Relaxed structures from a DFT study of these cases:
- an O vacancy near the interface of amorphous SiO2 on amorphous InGaZnO4
- an O vacancy with added 2 H near the interface of amorphous SiO2 on amorphous InGaZnO4

They can include metastable forms and reference structures, such as a clean host or a free molecule. Learned potentials proposed many of the starting structures, and made any amorphous part.

A periodic cell (Ga20H2In20O149Si35Zn20, charge +4), relaxed in HSE06:
246
Lattice="11 0 0 0 11 0 0 0 26.3236" pbc="T T T"
Si 9.346 10.061 0.087
O 7.685 10.04 0.226
O 4.61 10.27 0.228
Zn 8.76 2.064 0.335
O 6.707 1.844 0.377
Zn 0.502 5.726 0.45
O 9.919 0.528 0.521
O 1.642 7.378 0.547
O 4.615 3.654 0.601
Ga 6.204 0.109 0.707
O 1.925 2.372 0.661
O 1.889 10.28 0.755
In 5.407 5.753 0.939
O 9.603 5.96 0.971
O 6.72 7.405 1.058
O 10.056 9.013 1.108
In 0.785 0.833 1.581
In 8.692 7.548 1.778
Ga 0.975 8.666 1.85
O 9.106 3.193 1.881
Zn 2.918 3.598 1.906
O 1.06 4.708 2.144
O 6.033 10.865 2.5
O 4.265 5.516 2.647
Ga 10.629 3.67 2.743
Zn 4.513 9.556 2.685
O 2.661 8.591 2.853
Zn 7.842 2.494 3.058
O 10.942 7.517 3.07
O 0.556 10.292 3.139
O 0.381 2.053 3.229
O 6.05 2.889 3.284
O 3.519 0.055 3.475
O 8.13 8.574 3.51
O 3.402 2.905 3.648
Zn 0.803 5.917 3.74
Zn 3.633 7.083 3.668
Zn 7.436 10.356 3.749
Ga 5.312 4.489 3.8
O 6.867 5.58 3.827
In 5.005 1.3 4.043
O 8.507 0.984 4.08
Ga 2.151 10.064 4.074
O 5.084 8.332 4.284
O 10.2 4.557 4.374
Zn 6.781 7.419 4.506
In 10.557 0.736 4.669
In 9.875 8.264 4.701
O 2.328 6.279 4.921
Ga 2.523 2.304 5.125
In 8.256 4.966 5.245
O 6.239 10.983 5.3
O 1.583 0.74 5.462
O 4.695 4.742 5.524
O 2.366 9.224 5.682
O 9.922 10.037 5.698
O 8.478 6.992 5.752
O 7.18 3.256 5.855
O 4.183 1.919 6.046
Zn 5.064 9.405 5.967
In 7.78 1.262 6.146
O 1.683 3.679 6.07
Zn 10.746 3.698 6.143
O 0.097 7.236 6.109
Ga 2.998 5.018 6.251
Ga 1.865 7.608 6.308
O 9.867 1.947 6.359
Ga 5.487 3.575 6.793
O 9.358 4.856 7.21
O 5.972 8.074 7.196
In 1.927 10.644 7.282
O 3.019 6.583 7.391
Ga 9.86 6.724 7.378
Zn 9.915 9.94 7.615
O 4.13 10.179 7.573
Ga 4.464 0.994 7.751
O 6.018 1.977 7.841
O 3.745 4.078 7.819
O 6.402 4.976 7.77
O 7.783 10.707 7.806
Zn 5.117 6.474 7.981
Ga 7.378 8.822 8.036
O 9.111 8.235 8.207
O 1.502 8.814 8.252
O 0.176 0.127 8.396
Zn 10.268 1.83 8.362
Ga 7.95 4.202 8.405
O 2.764 1.331 8.521
Ga 2.445 3.148 8.672
O 0.252 6.228 8.692
O 8.387 2.419 8.823
O 0.597 3.313 8.877
Ga 7.028 0.888 9.092
In 2.054 7.122 9.283
H 5.883 3.266 9.403
Ga 10.714 4.767 9.623
O 5.128 0.491 9.704
In 4.653 9.44 9.72
O 4.163 7.251 9.769
O 6.813 8.878 9.832
O 8.875 4.97 9.863
Zn 0.908 9.693 9.999
O 6.286 3.709 10.16
H 6.759 7.456 10.379
O 3.183 3.189 10.491
O 7.708 0.538 10.752
O 6.572 6.569 10.844
O 2.843 10.071 10.754
In 3.226 1.072 10.85
O 10.35 10.31 10.921
O 1.424 7.967 11.114
In 8.43 9.554 11.096
In 7.754 2.572 11.274
O 0.372 4.957 11.336
Ga 8.171 5.797 11.388
O 9.781 2.43 11.462
Zn 4.804 3.796 11.463
Ga 4.868 6.868 11.491
Zn 1.659 3.584 11.669
O 9.136 7.301 11.763
Ga 10.61 0.865 11.895
O 1.33 1.606 11.924
O 4.779 8.6 12.08
O 5.91 2.454 12.401
In 0.271 6.867 12.432
O 7.963 4.364 12.532
O 4.394 5.441 12.537
Zn 10.103 3.881 12.716
In 2.727 8.955 12.803
O 3.686 1.171 12.952
O 7.732 9.443 13.038
O 2.309 6.787 13.333
O 2.435 4.009 13.408
O 9.984 0.073 13.489
Si 5.186 1.448 13.51
O 6.014 0.068 13.574
Ga 5.829 9.174 13.591
Si 3.138 5.436 13.742
O 10.283 5.54 13.722
Zn 8.692 7.882 13.686
O 10.607 8.417 13.743
O 1.448 10.303 13.77
Zn 7.972 0.164 14.027
In 1.939 1.861 14.052
O 10.908 2.688 14.133
O 6.571 7.57 14.241
Si 10.931 9.925 14.209
O 8.297 2.071 14.33
In 6.84 3.589 14.425
O 4.134 9.216 14.528
O 5.271 2.334 14.818
Si 9.664 2.527 15.142
O 3.638 5.503 15.268
Si 9.822 5.508 15.265
O 8.65 6.659 15.37
O 6.439 5.202 15.452
Si 6.977 6.678 15.535
O 9.174 4.041 15.587
O 10.461 10.026 15.76
O 2.151 2.009 16
Si 4.131 9.688 16.109
O 0.076 5.797 16.172
O 5.515 10.522 16.263
O 9.957 1.537 16.354
O 8.008 10.836 16.446
O 2.835 10.551 16.466
Si 9.621 10.992 16.747
Si 3.708 5.056 16.855
O 6.631 7.411 16.908
O 4.499 3.675 16.985
O 4.229 8.466 17.13
Si 2.527 0.992 17.174
Si 6.595 0.157 17.275
O 6.369 1.751 17.425
O 2.193 4.947 17.423
Si 0.699 5.511 17.631
O 4.536 6.066 17.812
Si 5.293 7.478 17.836
O 3.841 1.408 18.032
Si 5.015 2.512 17.96
O 1.322 0.855 18.222
O 0.685 6.959 18.329
O 9.986 10.692 18.265
O 10.731 4.484 18.42
O 6.568 10.471 18.729
Si 10.994 0.677 19.098
O 10.141 2.037 19.245
O 5.826 8.018 19.269
O 5.386 3.134 19.402
Si 10.413 3.548 19.705
O 2.679 8.02 19.668
Si 1.209 7.359 19.788
Si 5.937 9.532 19.892
O 4.409 9.895 20.288
O 3.162 4.102 20.404
O 0.367 0.063 20.522
O 0.238 8.432 20.498
O 0.712 3.481 20.647
O 9.141 4.088 20.568
Si 4.73 3.876 20.664
O 1.303 6.02 20.671
O 5.347 5.358 20.913
Si 3.402 8.791 20.896
Si 1.794 4.556 21.105
O 6.749 9.686 21.272
Si 0.699 9.732 21.356
O 2.267 9.58 21.728
O 4.115 7.649 21.809
O 4.934 2.987 21.998
Si 8.82 3.96 22.146
Si 5.053 6.377 22.129
O 7.513 3.074 22.455
O 6.482 6.964 22.563
O 1.942 4.602 22.707
O 10.907 9.805 22.742
O 6.114 0.826 22.796
O 8.934 8.058 22.836
Si 6.801 10.366 22.759
Si 6.111 2.421 22.938
O 10.153 3.387 22.864
O 8.605 5.415 22.866
O 8.387 10.626 23.022
Si 7.944 6.85 23.189
O 4.377 5.501 23.351
Si 9.477 9.499 23.359
Si 2.94 4.962 23.899
O 6.165 9.464 23.934
Si 10.543 3.384 24.424
O 5.774 2.833 24.487
O 0.683 2.267 24.698
O 2.956 3.594 24.807
O 2.37 6.223 24.766
O 7.736 6.853 24.817
O 9.705 9.514 24.959
O 2.894 0.813 25.146
O 9.085 3.1 25.139
O 10.862 4.834 25.111
O 2.847 8.991 25.089
Si 2.168 2.278 25.36
In 8.706 5.161 25.649
In 6.273 8.311 25.55
Si 2.807 7.475 25.695
Si 3.065 10.382 25.924
Si 5.899 3.163 26.057
O 4.379 7.202 26.12
O 6.835 4.495 26.302

A periodic cell (Ga20H2In20O149Si35Zn20, charge +2), relaxed in HSE06:
246
Lattice="11 0 0 0 11 0 0 0 26.3236" pbc="T T T"
O 6.884 4.556 0.016
Si 9.302 10.101 0.094
O 4.727 10.322 0.092
O 7.614 9.974 0.22
O 9.758 0.57 0.392
O 6.716 1.905 0.432
Zn 8.85 2.172 0.535
Zn 0.447 5.835 0.538
O 1.565 7.512 0.527
O 4.654 3.769 0.575
Ga 6.265 0.168 0.738
O 2.175 2.517 0.742
O 2.093 10.44 0.85
In 5.391 5.81 0.893
O 9.543 6.081 0.974
O 6.627 7.48 1.114
O 10.012 9.09 1.181
In 8.608 7.633 1.815
Ga 0.932 8.784 1.87
Zn 3.02 3.886 1.97
O 9.089 3.255 2.13
In 1.929 1.036 2.215
O 1.079 4.768 2.163
O 6.054 10.806 2.516
O 4.333 5.428 2.683
Zn 4.633 9.408 2.7
Ga 10.722 3.634 2.815
O 2.771 8.489 2.829
O 0.023 7.562 3.108
O 5.998 2.833 3.227
O 0.755 10.269 3.188
O 0.464 2.038 3.309
Zn 7.87 2.515 3.368
O 3.52 10.973 3.384
O 3.142 2.578 3.492
O 8.159 8.554 3.613
Zn 3.692 7.009 3.739
Ga 5.555 4.514 3.789
Zn 0.847 5.961 3.811
Zn 7.461 10.326 3.831
O 7.028 5.605 3.896
In 5.067 1.197 4.067
Ga 2.281 9.827 4.137
O 8.551 0.905 4.208
O 5.154 8.242 4.302
O 10.4 4.581 4.45
In 10.646 0.638 4.622
Zn 6.866 7.402 4.756
In 9.941 8.227 4.755
O 2.423 6.176 4.957
Ga 2.574 2.204 5.203
In 8.447 4.952 5.324
O 6.254 10.897 5.322
O 1.706 0.597 5.473
O 4.794 4.59 5.476
O 7.333 3.207 5.619
O 2.599 9.05 5.726
O 8.582 6.958 5.812
O 10.092 9.98 5.754
O 4.247 1.837 5.966
Zn 5.116 9.322 5.997
O 0.163 7.135 6.114
O 10.15 1.944 6.23
Zn 10.912 3.732 6.207
In 7.958 1.245 6.311
Ga 3.188 5.021 6.277
O 1.924 3.571 6.362
Ga 1.889 7.544 6.495
Ga 5.725 3.545 6.742
O 6.197 7.981 7.078
O 9.502 4.803 7.269
In 2.077 10.541 7.283
O 2.948 6.384 7.484
Ga 9.942 6.686 7.454
O 6.206 1.881 7.6
O 4.252 10.155 7.586
Ga 4.62 0.967 7.705
Zn 9.96 9.925 7.692
O 6.626 4.885 7.779
O 4.101 3.974 7.938
O 7.939 10.711 7.872
Ga 7.464 8.893 8.025
Zn 10.518 1.75 8.19
O 9.173 8.2 8.232
O 1.597 8.686 8.184
O 0.351 0.035 8.393
O 2.868 1.327 8.383
O 8.646 2.213 8.39
Ga 2.497 3.137 8.431
Zn 5.641 6.562 8.361
Ga 8.053 3.97 8.589
O 0.3 6.232 8.773
O 0.679 3.274 8.908
Ga 7.144 1.218 9.277
In 2.163 7.065 9.382
Ga 10.768 4.741 9.648
O 4.272 7.483 9.601
O 5.199 0.622 9.658
In 4.75 9.532 9.731
Zn 5.144 3.924 9.78
O 6.774 8.9 9.753
O 6.841 3.08 9.926
O 8.934 4.94 9.919
Zn 0.923 9.709 9.973
O 3.308 3.229 10.301
H 0.823 2.078 10.483
O 6.064 5.797 10.483
In 3.23 1.144 10.706
O 2.91 10.101 10.698
O 10.196 10.16 10.728
H 3.147 5.851 10.824
O 7.84 0.599 10.906
O 1.091 1.379 11.1
O 1.357 8.028 11.105
In 8.289 9.448 11.067
Ga 7.825 5.753 11.219
O 0.55 4.999 11.314
O 9.777 2.526 11.429
Ga 4.738 6.742 11.368
Zn 2.427 4.439 11.487
Ga 10.326 0.77 11.63
O 8.724 7.283 11.686
In 7.741 2.578 11.826
O 4.749 8.477 12.08
O 5.707 2.543 12.413
In 0.167 6.919 12.389
Zn 10.618 3.819 12.612
O 7.566 4.571 12.589
In 2.695 8.992 12.697
O 3.371 1.248 12.836
O 4.494 5.71 13.026
O 7.507 9.486 13.031
O 9.887 0.021 13.286
Si 4.892 1.534 13.416
O 2.372 4.302 13.442
O 2.182 6.955 13.431
O 5.747 0.181 13.592
O 10.264 5.49 13.62
Zn 8.441 7.816 13.627
O 10.326 8.382 13.608
Ga 5.707 9.153 13.601
O 1.318 10.124 13.669
In 5.869 4.19 13.842
Zn 7.799 0.22 13.861
Si 3.085 5.716 13.932
O 8.323 2.058 13.992
Si 10.788 9.878 14.05
O 0.055 2.596 14.057
In 2.248 2.387 14.352
O 6.529 7.597 14.39
O 4.051 9.231 14.534
O 4.565 2.57 14.621
Si 9.638 2.474 14.899
Si 9.785 5.421 15.169
O 8.599 6.543 15.354
O 9.246 3.943 15.467
O 6.35 5.135 15.514
O 3.447 5.636 15.492
Si 6.947 6.594 15.608
O 10.3 9.981 15.607
O 9.867 1.498 16.149
O 0.02 5.747 16.133
Si 4.073 9.706 16.105
O 1.952 2.043 16.257
O 5.426 10.581 16.251
O 7.909 10.857 16.415
O 2.786 10.566 16.519
Si 9.536 10.989 16.606
Si 3.574 5.123 17.048
O 6.636 7.273 17.027
O 4.348 3.726 17.086
O 4.257 8.46 17.093
Si 6.524 0.217 17.236
Si 2.469 0.965 17.311
O 6.278 1.813 17.349
O 2.062 4.977 17.599
Si 0.545 5.536 17.642
Si 5.274 7.485 17.883
Si 4.959 2.542 17.983
O 4.43 6.118 17.986
O 3.819 1.404 18.1
O 9.946 10.723 18.127
O 0.532 7.007 18.31
O 1.34 0.741 18.428
O 10.573 4.537 18.461
O 6.495 10.56 18.708
Si 10.886 0.64 19.092
O 10.101 2.046 19.219
O 5.789 8.098 19.291
O 5.391 3.132 19.425
O 2.582 8.122 19.592
Si 10.34 3.552 19.726
Si 1.156 7.368 19.744
Si 5.882 9.623 19.878
O 4.345 9.97 20.262
O 3.123 3.938 20.449
O 1.397 5.996 20.541
O 0.065 10.972 20.537
O 0.173 8.346 20.565
O 0.65 3.502 20.654
Si 4.709 3.859 20.685
O 9.107 4.066 20.66
Si 3.317 8.868 20.833
O 5.203 5.393 20.857
Si 1.78 4.539 21.087
O 6.714 9.796 21.238
Si 0.577 9.698 21.372
O 4.037 7.713 21.733
O 2.174 9.661 21.654
O 5.002 3.032 22.035
Si 4.976 6.44 22.064
Si 8.832 3.958 22.249
O 6.447 6.968 22.423
O 7.571 3.011 22.542
O 1.91 4.698 22.685
O 8.876 8.029 22.832
O 10.867 9.739 22.803
Si 6.773 10.376 22.766
O 6.092 0.837 22.878
Si 6.136 2.432 23.004
O 10.178 3.448 22.982
O 8.524 5.408 22.959
O 8.36 10.597 23.062
Si 7.835 6.865 23.192
O 4.333 5.601 23.321
Si 9.427 9.446 23.415
O 6.115 9.39 23.842
Si 2.899 5.071 23.89
O 5.799 2.888 24.529
Si 10.566 3.472 24.552
O 2.337 6.354 24.73
O 0.726 2.389 24.849
O 2.961 3.716 24.801
O 7.565 6.896 24.805
O 9.626 9.384 25.009
O 2.821 9.105 25.092
O 2.958 0.93 25.152
O 10.88 4.962 25.155
O 9.124 3.208 25.288
Si 2.237 2.389 25.44
In 8.698 5.282 25.628
In 6.194 8.449 25.604
Si 2.749 7.587 25.698
Si 3.135 10.488 25.916
Si 5.957 3.222 26.097
O 4.305 7.285 26.161

A periodic cell (Ga20H2In20O149Si35Zn20, charge +2), relaxed in HSE06:
246
Lattice="11 0 0 0 11 0 0 0 26.3236" pbc="T T T"
O 6.878 4.56 0.033
Si 9.304 10.099 0.085
O 7.611 9.98 0.195
O 4.686 10.329 0.167
O 9.748 0.566 0.411
O 6.704 1.913 0.418
Zn 8.848 2.172 0.54
Zn 0.459 5.832 0.535
O 1.571 7.505 0.544
O 4.641 3.782 0.577
Ga 6.263 0.174 0.724
O 2.145 2.513 0.74
In 5.404 5.821 0.914
O 2.045 10.428 0.861
O 9.561 6.074 1.005
O 6.668 7.472 1.128
O 10.009 9.082 1.171
In 8.643 7.623 1.88
Ga 0.932 8.8 1.879
Zn 3.039 3.885 1.955
O 9.121 3.263 2.127
In 1.92 1.041 2.219
O 1.107 4.786 2.171
O 6.072 10.844 2.511
O 4.35 5.451 2.695
Zn 4.618 9.441 2.655
Ga 10.748 3.657 2.822
O 2.735 8.504 2.841
O 10.995 7.585 3.13
O 6.036 2.888 3.237
O 0.738 10.286 3.221
O 0.494 2.07 3.346
Zn 7.898 2.543 3.37
O 3.52 10.975 3.375
O 3.175 2.563 3.451
Zn 3.698 7.035 3.736
O 8.176 8.584 3.66
Ga 5.594 4.569 3.801
Zn 0.874 5.996 3.806
Zn 7.464 10.355 3.833
O 7.06 5.676 3.911
In 5.071 1.233 4.023
O 8.575 0.932 4.217
Ga 2.279 9.848 4.156
O 5.15 8.287 4.252
O 10.417 4.625 4.446
In 10.668 0.662 4.653
Zn 6.858 7.452 4.816
In 9.964 8.281 4.802
O 2.435 6.227 4.975
Ga 2.579 2.229 5.171
In 8.493 5.011 5.317
O 6.258 10.939 5.311
O 1.729 0.609 5.48
O 4.824 4.666 5.479
O 7.376 3.28 5.63
O 2.606 9.081 5.753
O 10.106 10.024 5.831
O 4.267 1.872 5.915
O 8.62 6.997 5.87
Zn 5.08 9.37 5.931
O 10.178 1.985 6.245
Zn 10.949 3.773 6.206
O 0.175 7.197 6.175
In 7.992 1.3 6.296
O 1.921 3.606 6.253
Ga 3.186 5.023 6.294
Ga 1.914 7.564 6.505
Ga 5.744 3.597 6.723
O 6.223 7.996 6.952
O 9.521 4.836 7.302
In 2.095 10.596 7.318
O 2.878 6.37 7.518
Ga 9.945 6.734 7.496
O 4.278 10.176 7.55
Ga 4.652 0.993 7.631
O 6.228 1.934 7.558
Zn 9.997 9.979 7.781
O 4.089 4 7.876
O 6.62 4.898 7.856
Ga 7.459 8.942 7.912
O 7.939 10.755 7.863
Zn 10.592 1.836 8.207
O 9.152 8.253 8.28
O 1.646 8.752 8.259
O 2.943 1.345 8.366
O 8.684 2.208 8.383
Zn 5.696 6.659 8.375
O 0.386 0.109 8.486
Ga 2.572 3.127 8.543
Ga 8.104 3.968 8.572
O 0.745 3.364 8.862
O 0.251 6.333 8.881
Ga 7.177 1.2 9.213
In 2.175 7.078 9.423
O 5.335 0.569 9.574
O 4.278 7.51 9.552
O 6.733 8.82 9.622
Zn 5.235 4.053 9.675
Ga 10.807 4.772 9.677
In 4.714 9.539 9.683
O 6.869 3.054 9.916
O 8.957 4.859 9.971
Zn 1.01 9.748 10.015
O 3.483 3.288 10.286
O 6.037 5.804 10.486
O 10.155 10.009 10.64
O 2.97 10.299 10.759
O 7.905 0.54 10.881
In 3.713 1.27 10.933
H 3.147 5.878 10.934
In 8.302 9.064 10.927
Ga 7.768 5.628 11.22
O 1.456 8.106 11.191
H 0.796 2.056 11.349
O 0.592 4.962 11.348
Ga 9.715 0.584 11.439
O 9.821 2.402 11.376
Ga 4.631 6.681 11.378
Zn 2.364 4.043 11.666
O 8.69 7.118 11.693
O 1.638 2.034 11.826
In 7.6 2.51 11.835
O 5.518 1.999 12.089
O 4.742 8.441 12.071
In 0.402 6.818 12.495
Zn 10.594 3.768 12.602
O 7.437 4.45 12.595
In 2.755 9.11 12.743
O 7.541 9.324 12.864
O 3.533 0.852 13.136
O 4.563 5.702 13.102
O 9.764 10.944 13.21
Si 5.05 1.334 13.518
O 2.386 4.314 13.533
O 2.268 7.001 13.508
O 10.227 5.463 13.61
Zn 8.505 7.737 13.606
O 10.42 8.354 13.551
Ga 5.739 9.047 13.587
O 1.243 10.326 13.684
O 5.898 10.973 13.771
Zn 7.832 0.042 13.87
O 8.179 1.983 13.929
In 1.715 1.541 13.98
In 5.902 4.266 14.029
Si 3.12 5.682 13.969
Si 10.711 9.875 14.004
O 10.831 2.529 14.06
O 6.606 7.646 14.5
O 4.035 9.155 14.55
O 5.18 2.485 14.602
Si 9.428 2.454 14.886
Si 9.775 5.375 15.17
O 9.079 3.946 15.412
O 8.681 6.588 15.399
O 3.523 5.689 15.53
O 10.206 9.994 15.548
O 6.438 5.217 15.67
Si 7.037 6.669 15.728
O 2.119 1.846 15.895
O 9.666 1.484 16.143
O 0.042 5.588 16.115
Si 4.03 9.596 16.135
O 5.312 10.551 16.33
O 7.821 10.738 16.439
O 2.701 10.386 16.569
Si 9.432 10.956 16.602
O 4.371 3.679 17.011
Si 3.619 5.092 17.042
Si 2.443 0.907 17.139
O 6.723 7.338 17.149
O 4.272 8.346 17.105
Si 6.454 0.147 17.276
O 6.26 1.745 17.402
O 2.109 4.939 17.613
Si 0.578 5.45 17.632
Si 4.911 2.49 17.946
Si 5.303 7.426 17.944
O 3.742 1.375 17.997
O 4.512 6.027 18.023
O 9.911 10.695 18.1
O 1.224 0.888 18.185
O 0.513 6.936 18.269
O 10.607 4.457 18.459
O 6.449 10.492 18.749
Si 10.878 0.647 19.008
O 10.041 2.006 19.247
O 5.283 3.079 19.407
O 5.741 8.042 19.376
O 2.537 8.041 19.594
Si 10.331 3.507 19.742
Si 1.089 7.324 19.719
Si 5.825 9.58 19.927
O 4.279 9.914 20.285
O 0.214 10.96 20.412
O 3.091 4.008 20.475
O 0.104 8.342 20.493
O 1.259 5.968 20.563
O 0.636 3.446 20.681
Si 4.672 3.838 20.68
O 9.097 4.054 20.654
Si 3.272 8.782 20.84
O 5.254 5.341 20.874
Si 1.722 4.535 21.114
Si 0.553 9.675 21.31
O 6.646 9.785 21.289
O 4.002 7.632 21.73
O 2.124 9.543 21.681
O 4.952 2.993 22.024
Si 4.974 6.389 22.07
Si 8.802 3.951 22.241
O 7.529 3.014 22.526
O 6.419 6.967 22.461
O 1.861 4.707 22.711
O 10.783 9.801 22.701
O 8.849 8.039 22.834
Si 6.709 10.375 22.811
O 6.042 0.839 22.923
O 8.511 5.409 22.931
Si 6.097 2.437 23.005
O 10.141 3.436 22.985
O 8.293 10.599 23.105
Si 7.828 6.857 23.193
O 4.321 5.546 23.319
Si 9.393 9.466 23.399
Si 2.882 5.049 23.899
O 6.044 9.396 23.89
O 5.777 2.923 24.525
Si 10.542 3.469 24.552
O 0.696 2.378 24.846
O 2.94 3.688 24.798
O 2.355 6.334 24.76
O 7.583 6.885 24.812
O 9.655 9.412 24.988
O 2.817 9.094 25.113
O 2.929 0.911 25.166
O 10.867 4.956 25.158
O 9.103 3.214 25.296
Si 2.206 2.371 25.441
In 6.225 8.425 25.623
In 8.7 5.285 25.666
Si 2.759 7.576 25.72
Si 3.109 10.476 25.941
Si 5.943 3.234 26.096
O 4.317 7.291 26.187

A periodic cell (Ga20H2In20O149Si35Zn20, charge +3, net moment 1 μB), relaxed in HSE06:
246
Lattice="11 0 0 0 11 0 0 0 26.3236" pbc="T T T"
Si 9.33 10.063 0.094
O 7.668 10.051 0.208
O 4.617 10.277 0.169
O 6.691 1.854 0.363
Zn 8.746 2.075 0.366
O 9.905 0.531 0.523
Zn 0.482 5.732 0.475
O 1.616 7.389 0.539
O 4.591 3.667 0.582
Ga 6.188 0.122 0.698
O 1.915 2.377 0.657
O 1.895 10.293 0.745
In 5.386 5.766 0.938
O 9.583 5.971 0.981
O 6.707 7.412 1.059
O 10.026 9.012 1.118
In 0.783 0.829 1.582
In 8.672 7.544 1.819
O 9.081 3.211 1.902
Zn 2.902 3.612 1.915
Ga 0.958 8.66 1.87
O 1.046 4.713 2.149
O 6.022 10.859 2.483
O 4.257 5.513 2.645
Zn 4.524 9.534 2.719
Ga 10.617 3.672 2.754
O 2.646 8.579 2.849
Zn 7.828 2.511 3.105
O 10.917 7.505 3.07
O 0.552 10.281 3.125
O 0.356 2.045 3.219
O 6.019 2.904 3.216
O 3.518 0.036 3.465
O 8.116 8.575 3.541
O 3.361 2.868 3.631
Zn 3.611 7.075 3.684
Zn 7.422 10.358 3.745
Ga 5.349 4.515 3.787
O 6.887 5.609 3.832
Zn 0.782 5.914 3.779
In 4.984 1.318 4.019
O 8.502 0.98 4.077
Ga 2.144 10.06 4.074
O 5.073 8.318 4.274
O 10.203 4.556 4.385
Zn 6.776 7.43 4.6
In 10.547 0.739 4.677
In 9.877 8.261 4.718
O 2.315 6.279 4.929
Ga 2.51 2.298 5.13
In 8.257 4.967 5.266
O 6.22 10.99 5.271
O 1.574 0.728 5.45
O 4.692 4.736 5.494
O 2.365 9.215 5.675
O 9.931 10.036 5.7
O 7.157 3.24 5.763
O 8.489 6.99 5.772
Zn 5.046 9.417 5.944
O 4.178 1.915 6.024
In 7.759 1.258 6.144
O 1.68 3.677 6.072
O 0.1 7.22 6.112
Zn 10.744 3.698 6.171
Ga 3.002 5.017 6.239
O 9.854 1.945 6.365
Ga 1.862 7.621 6.369
Ga 5.491 3.572 6.762
O 6.008 8.046 7.093
O 9.35 4.843 7.218
In 1.935 10.631 7.282
O 3.049 6.564 7.383
Ga 9.865 6.718 7.392
O 4.136 10.185 7.547
Zn 9.897 9.948 7.62
Ga 4.47 1.002 7.733
O 6.428 4.977 7.715
O 6.05 1.961 7.787
O 3.772 4.055 7.793
O 7.788 10.697 7.785
Zn 5.121 6.478 7.954
Ga 7.373 8.803 8
O 9.112 8.234 8.215
O 1.547 8.759 8.235
O 0.189 0.107 8.393
Zn 10.276 1.818 8.362
Ga 7.941 4.204 8.43
O 2.771 1.337 8.505
Ga 2.456 3.158 8.666
O 0.232 6.227 8.703
O 8.389 2.415 8.841
O 0.599 3.304 8.871
Ga 7.026 0.864 9.082
In 2.078 7.054 9.316
H 5.868 3.268 9.389
Ga 10.722 4.756 9.63
O 5.141 0.503 9.673
In 4.649 9.437 9.689
O 4.201 7.239 9.754
O 6.81 8.858 9.792
O 8.879 4.953 9.884
Zn 0.937 9.661 9.987
O 6.296 3.735 10.118
H 6.764 7.439 10.379
O 3.202 3.195 10.483
O 7.726 0.519 10.738
O 2.857 10.078 10.748
In 3.244 1.078 10.843
O 6.59 6.57 10.877
O 10.376 10.291 10.908
In 8.452 9.518 11.031
O 1.439 7.975 11.137
In 7.768 2.571 11.223
Zn 4.822 3.815 11.447
O 0.363 4.942 11.353
Ga 8.189 5.794 11.405
O 9.786 2.414 11.473
Ga 4.865 6.862 11.484
Zn 1.691 3.599 11.664
O 9.158 7.294 11.774
Ga 10.632 0.849 11.866
O 1.341 1.613 11.924
O 4.785 8.586 12.102
O 5.912 2.427 12.336
In 0.281 6.863 12.443
O 7.958 4.348 12.531
O 4.418 5.437 12.565
Zn 10.127 3.862 12.718
In 2.732 8.957 12.793
O 3.695 1.166 12.958
O 7.729 9.453 12.972
O 2.445 4.001 13.419
O 2.31 6.772 13.351
O 10.006 0.075 13.475
Si 5.2 1.466 13.487
O 6.024 0.084 13.589
Ga 5.839 9.189 13.584
O 10.275 5.532 13.725
Zn 8.692 7.913 13.682
Si 3.149 5.428 13.751
O 10.61 8.419 13.761
O 1.46 10.309 13.794
Zn 7.997 0.196 13.879
In 1.942 1.846 14.044
O 10.917 2.688 14.158
Si 10.94 9.93 14.215
O 8.303 2.068 14.334
O 6.638 7.642 14.307
In 6.871 3.626 14.386
O 4.145 9.227 14.538
O 5.295 2.387 14.773
Si 9.663 2.522 15.152
O 3.638 5.503 15.285
Si 9.834 5.498 15.271
O 6.454 5.233 15.431
O 8.687 6.663 15.412
O 9.169 4.038 15.596
Si 7.018 6.695 15.569
O 10.46 10.039 15.763
O 2.179 1.991 15.993
Si 4.143 9.688 16.115
O 0.106 5.756 16.165
O 5.51 10.543 16.28
O 9.948 1.54 16.374
O 2.84 10.529 16.507
O 8.012 10.819 16.506
Si 9.619 10.992 16.759
Si 3.718 5.054 16.865
O 4.514 3.675 16.987
O 6.668 7.385 16.966
O 4.261 8.456 17.125
Si 2.542 0.988 17.18
Si 6.599 0.161 17.291
O 6.382 1.758 17.437
O 2.21 4.938 17.452
Si 0.711 5.498 17.633
O 4.543 6.062 17.831
Si 5.309 7.47 17.854
O 3.854 1.41 18.04
Si 5.027 2.514 17.962
O 1.338 0.884 18.236
O 0.681 6.955 18.317
O 10.018 10.686 18.272
O 10.738 4.48 18.431
O 6.541 10.483 18.751
Si 0.009 0.681 19.102
O 10.143 2.032 19.261
O 5.814 8.019 19.295
O 5.387 3.138 19.408
Si 10.412 3.545 19.714
O 2.669 8.026 19.665
Si 1.199 7.362 19.776
Si 5.923 9.537 19.907
O 4.396 9.894 20.315
O 3.156 4.105 20.404
O 0.385 0.065 20.527
O 0.226 8.433 20.488
O 9.137 4.089 20.572
O 0.707 3.482 20.663
Si 4.723 3.874 20.666
O 1.293 6.021 20.658
O 5.343 5.353 20.921
Si 3.389 8.782 20.904
Si 1.79 4.563 21.105
O 6.746 9.697 21.279
Si 0.689 9.727 21.357
O 2.251 9.56 21.742
O 4.093 7.632 21.811
O 4.92 2.98 21.997
Si 8.808 3.968 22.15
Si 5.045 6.373 22.136
O 7.499 3.081 22.45
O 6.472 6.972 22.557
O 1.938 4.624 22.703
O 10.89 9.804 22.737
O 6.107 0.831 22.81
O 8.921 8.065 22.843
Si 6.794 10.371 22.768
Si 6.1 2.427 22.942
O 10.134 3.395 22.877
O 8.589 5.425 22.857
O 8.38 10.634 23.034
Si 7.928 6.857 23.196
O 4.376 5.498 23.36
Si 9.467 9.502 23.37
Si 2.931 4.971 23.903
O 6.158 9.453 23.925
Si 10.523 3.394 24.439
O 5.762 2.852 24.482
O 0.666 2.277 24.699
O 2.937 3.599 24.798
O 2.361 6.234 24.762
O 7.715 6.857 24.819
O 9.705 9.518 24.966
O 2.879 0.824 25.128
O 10.845 4.845 25.12
O 2.827 8.999 25.075
O 9.069 3.106 25.158
Si 2.152 2.284 25.359
In 6.257 8.335 25.569
In 8.688 5.172 25.667
Si 2.787 7.488 25.696
Si 3.058 10.392 25.908
Si 5.883 3.174 26.057
O 4.358 7.218 26.123
O 6.817 4.507 26.304
